Relaxed structures from a DFT study of a free-standing (001) film of 10 cation layers cut from rutile (P42/mnm) TiO2; in-plane lattice relaxed, with areas as cut, bare

They can include metastable forms, forms that only their symmetry keeps from distorting, and reference structures, such as a clean host or a free molecule. Many lattices were held, and may come from another functional. Learned potentials proposed many of the starting structures, and made any amorphous part.

A film (20 O and 10 Ti atoms), relaxed in r2SCAN+rVV10 with the lattice free:
30
Lattice="4.5644 -0.0022 0 -0.0022 4.5645 0 0 0 27.5" pbc="T T F"
O 1.275 1.28 6.98
O 3.229 3.234 6.98
Ti 4.533 4.538 7.368
Ti 2.252 2.257 8.185
O 3.614 0.895 8.571
O 0.89 3.619 8.571
O 1.344 1.349 9.985
O 3.16 3.165 9.984
Ti 4.533 4.539 10.247
Ti 2.252 2.258 11.307
O 3.63 0.878 11.545
O 0.873 3.636 11.545
O 1.35 1.355 12.98
O 3.154 3.159 12.98
Ti 4.533 4.539 13.191
Ti 2.252 2.258 14.312
O 3.632 0.877 14.523
O 0.872 3.637 14.523
O 1.348 1.353 15.957
O 3.155 3.161 15.957
Ti 4.533 4.538 16.196
Ti 2.252 2.257 17.256
O 3.625 0.883 17.518
O 0.877 3.631 17.517
O 1.331 1.337 18.931
O 3.171 3.177 18.931
Ti 4.532 4.538 19.319
Ti 2.251 2.257 20.136
O 3.554 0.952 20.52
O 0.946 3.561 20.52
